Relaxed crystal structures

CuNi3O4 (C2/m), relaxed in r2SCAN:
{"group": "C2/m", "cell": {"a": 5.233, "b": 2.88, "c": 9.811, "beta": 94.3}, "sites": [["Cu", "2a", 0, 0, 0], ["Ni", "4i", 0.8027, 0, 0.254], ["Ni", "2d", 0, 0.5, 0.5], ["O", "4i", 0.4688, 0, 0.1368], ["O", "4i", 0.1509, 0, 0.3774]]}

Cu2Ni3O5 (C2/m), relaxed in r2SCAN:
{"group": "C2/m", "cell": {"a": 5.345, "b": 2.841, "c": 12.444, "beta": 96.12}, "sites": [["Ni", "2a", 0, 0, 0], ["Cu", "4i", 0.8216, 0, 0.2017], ["Ni", "4i", 0.646, 0, 0.4032], ["O", "4i", 0.3366, 0, 0.0928], ["O", "4i", 0.308, 0, 0.3108], ["O", "2c", 0, 0, 0.5]]}

Cu2Ni3O5 (C2/m), relaxed in PBE+U:
{"group": "C2/m", "cell": {"a": 5.501, "b": 2.888, "c": 12.656, "beta": 95.23}, "sites": [["Ni", "2a", 0, 0, 0], ["Cu", "4i", 0.8216, 0, 0.2011], ["Ni", "4i", 0.6468, 0, 0.4024], ["O", "4i", 0.3301, 0, 0.0932], ["O", "4i", 0.315, 0, 0.3095], ["O", "2c", 0, 0, 0.5]]}

Cu4Ni5O9 (C2/m), relaxed in r2SCAN:
{"group": "C2/m", "cell": {"a": 5.379, "b": 2.831, "c": 22.364, "beta": 92.22}, "sites": [["Ni", "2a", 0, 0, 0], ["Cu", "4i", 0.7896, 0, 0.1117], ["Ni", "4i", 0.5791, 0, 0.2233], ["Cu", "4i", 0.3689, 0, 0.335], ["Ni", "4i", 0.1614, 0, 0.4465], ["O", "4i", 0.3213, 0, 0.0513], ["O", "4i", 0.2579, 0, 0.172], ["O", "4i", 0.9004, 0, 0.2746], ["O", "4i", 0.8387, 0, 0.3955], ["O", "2d", 0, 0.5, 0.5]]}
